Relaxed structures: Au(111) on HfO2(−111) (baddeleyite structure)

The metal film is strained to fit the substrate, and the learned potential PET-MAD placed it. DFT then relaxed the substrate's upper half and the film's two nearest planes, with the rest of the film rigid.

The strained film alone (48 Au atoms), relaxed in r2SCAN+rVV10:
48
Lattice="-3.4801 6.5133 0 -9.9241 -6.5133 0 0 0 29.1707" pbc="T T F"
Au -8.871 -5.093 16.328
Au -6.374 -3.479 16.315
Au -9.164 -2.376 16.308
Au -3.902 -1.837 16.327
Au -12.003 -1.3 16.315
Au -6.695 -0.756 16.316
Au -1.43 -0.222 16.33
Au -9.525 0.326 16.324
Au -4.245 0.871 16.311
Au -7.036 1.96 16.314
Au -1.737 2.498 16.313
Au -4.553 3.582 16.311
Au -10.52 -5.273 18.688
Au -8.035 -3.649 18.692
Au -10.841 -2.56 18.686
Au -5.557 -2.02 18.695
Au -8.366 -0.932 18.692
Au -3.08 -0.384 18.697
Au -11.183 0.152 18.692
Au -5.889 0.699 18.695
Au -8.7 1.781 18.688
Au -3.406 2.329 18.687
Au -6.22 3.415 18.69
Au -3.736 5.041 18.691
Au -9.69 -3.834 21.037
Au -7.209 -2.206 21.037
Au -10.023 -1.12 21.037
Au -4.728 -0.578 21.037
Au -12.837 -0.035 21.037
Au -7.542 0.508 21.037
Au -2.247 1.051 21.037
Au -10.356 1.593 21.037
Au -5.061 2.136 21.037
Au -7.875 3.222 21.037
Au -2.58 3.765 21.037
Au -5.394 4.85 21.037
Au -8.641 -5.101 23.404
Au -6.16 -3.472 23.404
Au -8.974 -2.387 23.404
Au -3.679 -1.844 23.404
Au -11.788 -1.301 23.404
Au -6.493 -0.759 23.404
Au -1.198 -0.216 23.404
Au -9.307 0.327 23.404
Au -4.012 0.87 23.404
Au -6.826 1.955 23.404
Au -1.531 2.498 23.404
Au -4.345 3.584 23.404

The substrate's slab alone (24 Hf and 48 O atoms), relaxed in r2SCAN+rVV10:
72
Lattice="-3.4801 6.5133 0 -9.9241 -6.5133 0 0 0 29.1707" pbc="T T F"
O -8.221 -4.924 5.5
O -4.999 1.59 5.5
O -8.753 2.442 5.941
O -2.051 2.442 5.941
O -6.738 -0.733 6.031
O -3.516 5.781 6.031
Hf -9.978 -5.011 6.378
O -9.831 -2.896 6.38
Hf -6.756 1.502 6.378
O -6.609 3.618 6.38
Hf -11.821 -2.125 6.647
Hf -5.119 -2.125 6.647
O -10.458 -0.54 6.684
O -3.756 -0.539 6.684
Hf -8.52 -1.416 6.925
Hf -10.348 1.513 6.936
Hf -3.646 1.513 6.936
Hf -5.298 5.097 6.925
O -7.07 -2.853 7.434
O -3.848 3.661 7.434
O -8.352 0.548 7.64
O -1.65 0.548 7.64
O -8.807 -5.068 7.983
O -5.585 1.445 7.983
O -11.586 -2.422 8.615
O -4.884 -2.422 8.615
O -8.805 -1.725 8.985
O -5.583 4.788 8.985
O -10.072 1.727 9.221
O -3.37 1.727 9.221
Hf -6.836 -2.6 9.527
Hf -3.614 3.913 9.527
O -6.632 -0.571 9.63
O -3.41 5.942 9.63
Hf -8.576 0.315 9.787
Hf -1.874 0.315 9.787
Hf -8.566 -5.53 9.957
Hf -5.344 0.984 9.957
O -10.512 -4.62 10.106
O -7.29 1.894 10.106
Hf -10.323 -2.583 10.23
Hf -7.101 3.931 10.23
O -10.528 -0.429 10.524
O -3.826 -0.429 10.524
O -8.339 -3.482 10.762
O -5.117 3.032 10.762
O -5.562 -2.775 11.138
O -2.34 3.739 11.138
O -8.329 -0.135 11.766
O -1.627 -0.135 11.766
O -8.781 -5.76 12.1
O -5.559 0.753 12.1
O -10.073 -2.35 12.324
O -6.851 4.163 12.324
Hf -8.617 -3.791 12.814
Hf -10.265 -0.206 12.821
Hf -3.563 -0.206 12.821
Hf -5.395 2.723 12.814
Hf -5.32 -3.08 13.105
O -10.161 1.847 13.067
O -3.459 1.847 13.067
Hf -2.098 3.433 13.105
O -7.309 -2.311 13.366
Hf -7.156 -0.193 13.368
Hf -0.454 -0.193 13.368
O -4.087 4.203 13.366
O -10.399 -4.479 13.71
O -7.177 2.035 13.71
O -11.867 -1.132 13.814
O -5.165 -1.132 13.814
O -8.912 -0.28 14.253
O -2.21 -0.279 14.253

The strained film alone (48 Au atoms), relaxed in r2SCAN+rVV10:
48
Lattice="-3.4801 6.5133 0 -9.9241 -6.5133 0 0 0 29.1707" pbc="T T F"
Au -8.614 -4.883 16.359
Au -6.133 -3.254 16.359
Au -8.947 -2.169 16.359
Au -3.652 -1.626 16.359
Au -11.761 -1.083 16.359
Au -6.466 -0.541 16.359
Au -1.171 0.002 16.359
Au -9.28 0.545 16.359
Au -3.985 1.088 16.359
Au -6.799 2.173 16.359
Au -1.504 2.716 16.359
Au -4.318 3.802 16.359
Au -10.307 -5.038 18.747
Au -7.826 -3.41 18.747
Au -10.64 -2.324 18.747
Au -5.345 -1.781 18.747
Au -8.159 -0.696 18.747
Au -2.864 -0.153 18.747
Au -10.973 0.39 18.747
Au -5.678 0.933 18.747
Au -8.492 2.018 18.747
Au -3.197 2.561 18.747
Au -6.011 3.647 18.747
Au -3.53 5.275 18.747
Au -9.523 -3.579 21.093
Au -7.042 -1.951 21.093
Au -9.856 -0.865 21.093
Au -4.561 -0.322 21.093
Au -12.67 0.22 21.093
Au -7.375 0.763 21.093
Au -2.08 1.306 21.093
Au -10.189 1.849 21.093
Au -4.894 2.392 21.093
Au -7.708 3.477 21.093
Au -2.413 4.02 21.093
Au -5.227 5.105 21.093
Au -8.474 -4.845 23.46
Au -11.288 -3.76 23.46
Au -5.993 -3.217 23.46
Au -8.807 -2.132 23.46
Au -3.512 -1.589 23.46
Au -11.621 -1.046 23.46
Au -6.326 -0.503 23.46
Au -1.031 0.04 23.46
Au -9.14 0.582 23.46
Au -3.845 1.125 23.46
Au -6.659 2.211 23.46
Au -4.178 3.839 23.46
